Relaxed structures from a DFT study of gaseous Mo(MeCp); name: (methylcyclopentadienyl)molybdenum

They can include metastable forms and fragments. An ion may have rearranged or come apart. Learned potentials proposed many of the starting structures.

The neutral form of Mo(MeCp) (6 C, 7 H and 1 Mo atoms, sextet), relaxed in ωB97X-D3(BJ):
14
pbc="F F F"
Mo 1.736 -0.94 -0.657
C -0.684 -0.921 -0.384
C -0.125 0.396 -0.301
C -0.429 1.551 -1.218
C 0.604 0.466 0.934
C 0.51 -0.794 1.578
C -0.281 -1.649 0.764
H -1.33 -1.281 -1.186
H 0.397 2.277 -1.234
H -0.602 1.208 -2.249
H -1.337 2.08 -0.881
H 1.107 1.354 1.318
H 0.968 -1.061 2.531
H -0.534 -2.687 0.983

The cation of Mo(MeCp) (6 C, 7 H and 1 Mo atoms, charge +1, triplet), relaxed in ωB97X-D3(BJ):
14
pbc="F F F"
Mo 0.732 1.158 1.285
C -1.063 0.111 0.539
C 0.051 -0.547 -0.06
C 0.426 -1.986 0.115
C 0.781 0.429 -0.799
C 0.111 1.699 -0.688
C -1.05 1.498 0.153
H -1.8 -0.367 1.187
H -0.051 -2.579 -0.682
H 1.512 -2.133 0.035
H 0.075 -2.381 1.079
H 1.703 0.237 -1.351
H 0.387 2.619 -1.204
H -1.814 2.24 0.391

The anion of Mo(MeCp) (6 C, 7 H and 1 Mo atoms, charge -1, septet), relaxed in ωB97X-D3(BJ):
14
pbc="F F F"
Mo 1.839 -1.142 -0.609
C -0.703 -0.892 -0.383
C -0.175 0.425 -0.272
C -0.456 1.577 -1.201
C 0.584 0.48 0.931
C 0.52 -0.796 1.563
C -0.277 -1.646 0.75
H -1.34 -1.254 -1.193
H 0.386 2.288 -1.219
H -0.613 1.226 -2.234
H -1.36 2.136 -0.896
H 1.111 1.359 1.308
H 1.001 -1.072 2.503
H -0.517 -2.691 0.953
